Relaxed structures from a DFT study of Te on O's site in SiO2 (P3221)

They can include metastable forms and reference structures, such as a clean host or a free molecule. Learned potentials proposed many of the starting structures, and made any amorphous part.

A periodic cell (O95Si48Te, charge +2, net moment 2 μB), relaxed in HSE06:
144
Lattice="-12.2981 4.2602 0 -2.4596 -12.7805 0 7.3788 4.2602 10.8321" pbc="T T T"
Si -8.395 2.214 0.042
O -4.565 -10.301 0.476
O -7.09 -6.021 0.632
O -2.166 -5.978 0.613
O -9.618 -1.751 0.557
O -6.905 2.461 0.577
O -11.967 -5.966 0.676
O -4.723 -1.797 0.655
Te -11.837 3.155 0.741
O -2.137 -10.973 1.128
O -4.628 -6.702 1.143
O -2.334 -2.727 1.073
O -12.032 -2.594 1.064
O -7.168 -2.566 1.082
O -9.533 -6.774 1.151
O -4.484 1.835 1.244
O -9.217 1.681 1.361
Si -3.624 -10.712 1.716
Si -1.147 -6.497 1.745
Si -8.609 -2.252 1.703
Si -10.962 -6.489 1.821
Si -6.087 -6.504 1.799
Si -3.724 -2.311 1.803
Si -5.957 2.064 1.825
O -1.631 0.652 2.346
O -11.524 -7.87 2.468
O -6.57 -7.892 2.459
O -1.71 -7.817 2.461
O -4.24 -3.632 2.526
O -9.134 -3.55 2.468
O -6.472 0.692 2.527
O -3.616 -9.576 2.847
O -0.946 -5.317 2.827
O -8.467 -1.023 2.778
O -11.075 0.439 2.752
Si -9.912 1.515 2.779
O -3.493 -1.13 2.866
O -10.888 -5.405 3.002
O -6.074 -5.408 2.985
O -6.026 3.203 2.957
O -10.534 2.897 3.305
Si -7.474 -0.03 3.523
Si -2.576 0.023 3.508
Si -7.508 -8.474 3.632
Si -2.669 -8.483 3.567
Si -10.003 -4.225 3.642
Si -5.17 -4.273 3.669
Si -0.058 -4.3 3.669
Si -9.843 4.315 3.734
O -8.646 1.223 3.969
O -0.956 -3.04 4.097
O -3.513 1.165 4.135
O -3.59 -7.372 4.272
O -8.412 -7.328 4.308
O -10.975 -3.123 4.303
O -6.119 -3.12 4.285
O 1.3 1.02 4.26
O -1.746 -9.208 4.669
O -1.641 -0.592 4.666
O -4.222 -4.882 4.822
O -9.017 -4.812 4.773
O -6.778 -0.639 4.815
O -4.157 3.615 4.786
O -8.803 3.794 4.872
O 0.607 -4.945 4.975
Si -1.162 -1.986 5.311
Si -3.647 -6.257 5.437
Si -8.51 -6.185 5.445
Si -3.59 2.221 5.353
Si 1.245 2.228 5.352
Si -8.527 2.304 5.389
Si 1.221 -6.33 5.517
Si -6.186 -2.029 5.465
O 2.761 2.411 5.849
O -7.027 2.168 5.858
O -2.173 -6.014 6.044
O -2.144 2.454 6.009
O -7.073 -5.931 6.128
O -9.616 -1.764 6.117
O -4.729 -1.782 6.089
O 0.245 -1.755 6.054
O -2.24 -2.536 6.373
O 2.699 -2.529 6.411
O -4.573 1.614 6.487
O -4.621 -6.761 6.62
O -7.168 -2.523 6.632
O 0.316 1.797 6.589
O -7.088 6.129 6.593
O 0.247 -6.883 6.668
Si -6.031 1.838 7.108
Si 3.694 2.039 7.104
Si -1.217 -6.523 7.244
Si -3.624 -2.292 7.156
Si 1.272 -2.276 7.172
Si -1.164 1.983 7.201
Si -6.071 -6.497 7.256
Si -8.616 -2.261 7.28
O 0.788 -3.649 7.841
O -6.59 0.527 7.831
O -1.637 0.58 7.827
O 3.246 0.666 7.817
O -1.807 -7.873 7.877
O 3.147 -7.892 7.932
O -4.061 -3.683 7.866
O -4.17 4.901 7.855
O -6.033 3.066 8.148
O 3.538 3.256 8.153
O -3.486 -1.192 8.32
O 1.441 -1.16 8.307
O -1.112 -5.379 8.376
O 3.785 -5.399 8.429
O -1.166 3.097 8.37
O -5.95 -5.418 8.468
Si 2.021 -8.483 8.916
Si -5.147 4.175 8.897
Si -0.169 -4.236 9.007
Si -7.538 -0.008 9.025
Si -2.591 -0.029 8.975
Si 2.324 0.008 8.967
Si -0.229 4.224 9.027
Si -4.961 -4.281 9.052
O -6.179 5.264 9.515
O 1.185 -7.315 9.624
O -1.1 -3.077 9.623
O -3.566 1.116 9.556
O 1.348 1.11 9.61
O -5.888 -3.131 9.715
O 3.858 -3.097 9.652
O -1.146 5.341 9.753
O 3.261 -0.595 10.132
O 5.22 3.458 10.087
O -4.281 3.57 10.109
O 0.752 -4.82 10.198
O -6.563 -0.608 10.161
O -1.704 -0.606 10.193
O 0.731 3.598 10.16
O -4.087 -4.942 10.262
Si 5.816 2.087 10.63
Si -3.682 2.206 10.733
Si 1.297 -6.207 10.793
Si -6.012 -1.952 10.823
Si -1.163 -1.99 10.815
Si 3.758 -1.97 10.807
Si 1.235 2.206 10.78

A periodic cell (O95Si48Te, charge +1, net moment 1 μB), relaxed in HSE06:
144
Lattice="-12.2981 4.2602 0 -2.4596 -12.7805 0 7.3788 4.2602 10.8321" pbc="T T T"
Si -3.561 -6.203 0.048
Si -11.044 -2.085 0.1
O -11.903 -6.404 0.39
O -4.598 -10.351 0.574
O -7.055 -6.039 0.629
O -4.54 -1.735 0.596
O -12 2.505 0.629
O -7.107 2.529 0.636
O -2.141 -5.885 0.748
O -9.573 -1.865 0.703
O -7.009 -2.367 1.074
O -9.558 1.713 1.124
O -4.619 1.816 1.13
O -2.119 -10.968 1.164
O -9.443 -6.935 1.159
O -4.586 -6.692 1.189
O -2.136 -2.519 1.16
O -12.041 -2.57 1.291
Si -10.969 -6.883 1.593
Si -3.614 -10.788 1.766
Si -6.051 -6.484 1.814
Si -8.425 -2.182 1.776
Si -3.588 -2.241 1.798
Si -11.011 1.952 1.775
Si -6.066 2.061 1.778
Si -1.199 -6.467 1.912
O 0.744 -3.684 2.41
O -1.619 0.613 2.448
O -9.031 4.628 2.403
O -6.532 -7.871 2.472
O -1.814 -7.827 2.525
O -8.724 -3.595 2.523
O -4.146 -3.593 2.476
O -6.546 0.688 2.453
O -3.643 -9.639 2.899
O -6.033 -5.342 2.95
O -3.522 -1.107 2.942
O -8.414 -1.041 2.903
O -5.997 3.191 2.923
O 1.345 -1.241 2.993
O -1.036 -5.424 3.124
Te -11.603 -5.051 3.123
Si -7.505 -8.488 3.598
Si -2.764 -8.524 3.638
Si -5.094 -4.219 3.622
Si -2.597 0.031 3.597
Si -7.486 0.072 3.6
Si -10.017 4.156 3.616
Si -0.142 -4.194 3.657
Si -9.543 -3.938 3.841
O -8.457 -7.329 4.203
O -1.102 -3.042 4.232
O 1.378 1.111 4.185
O -3.531 1.194 4.202
O -3.682 -7.396 4.303
O -6.038 -3.088 4.274
O -8.444 1.184 4.256
O -10.286 -2.675 4.449
O -1.872 -9.238 4.79
O -4.203 -4.879 4.796
O -6.576 -0.573 4.76
O -1.714 -0.572 4.805
O -9.079 3.648 4.813
O -4.17 3.654 4.793
O -8.769 -4.816 4.904
O 0.827 -4.664 4.863
Si -8.466 -6.311 5.448
Si -3.651 -6.246 5.438
Si -6.115 -1.961 5.428
Si -1.194 -1.961 5.429
Si 1.186 2.171 5.405
Si -8.537 2.267 5.446
Si -3.636 2.261 5.406
Si 1.431 -5.955 5.593
O -2.158 -5.992 5.982
O 2.645 2.471 6.04
O -7.033 -6.248 6.134
O -4.675 -1.757 6.106
O 0.258 -1.714 6.084
O -7.094 2.512 6.105
O -2.198 2.487 6.096
O 0.298 -6.724 6.445
O 2.692 -5.602 6.508
O -7.19 -2.423 6.536
O 0.216 1.606 6.549
O -4.643 1.721 6.543
O -7.153 6.034 6.478
O -2.207 -2.502 6.564
O 2.736 -2.483 6.579
O -4.546 -6.769 6.672
Si -1.148 -6.499 7.132
Si -3.654 -2.281 7.236
Si 1.281 -2.236 7.215
Si -6.072 1.977 7.231
Si -1.199 1.964 7.248
Si 3.711 1.991 7.17
Si -6.014 -6.648 7.307
Si -8.528 -2.162 7.386
O -1.671 -7.885 7.754
O 3.196 -7.856 7.846
O 0.775 -3.635 7.818
O 3.242 0.597 7.815
O -4.187 -3.666 7.869
O -6.589 0.593 7.873
O -1.745 0.631 7.959
O -4.004 4.749 7.988
O -1.064 -5.413 8.321
O 3.813 3.118 8.312
O -6.032 -5.486 8.416
O -3.569 -1.184 8.414
O 1.372 -1.147 8.403
O -5.97 3.072 8.409
O -1.019 3.11 8.366
O 4.016 -5.501 8.676
Si 2.285 -8.539 8.993
Si -5.127 -4.306 9.013
Si -0.13 -4.281 8.977
Si 2.332 -0.005 9.005
Si -0.094 4.285 8.958
Si -7.387 0.005 9.142
Si -2.663 -0.046 9.093
Si -5.039 4.188 9.093
O -6.163 -3.2 9.585
O -1.062 -3.141 9.63
O 1.43 1.168 9.633
O -1.037 5.402 9.638
O 1.331 -7.425 9.653
O -5.972 5.367 9.663
O 3.99 -3.119 9.796
O -3.623 1.049 9.783
O 0.824 -4.897 10.119
O 5.682 3.594 10.134
O 0.907 3.704 10.081
O -4.187 -4.892 10.193
O -6.36 -0.594 10.242
O 3.286 -0.613 10.154
O -1.733 -0.686 10.254
O -4.195 3.556 10.313
Si -6.075 -2.094 10.75
Si 1.309 -6.28 10.784
Si -1.113 -2.058 10.813
Si 6.225 2.238 10.811
Si 1.398 2.328 10.75
Si -1.169 6.503 10.81
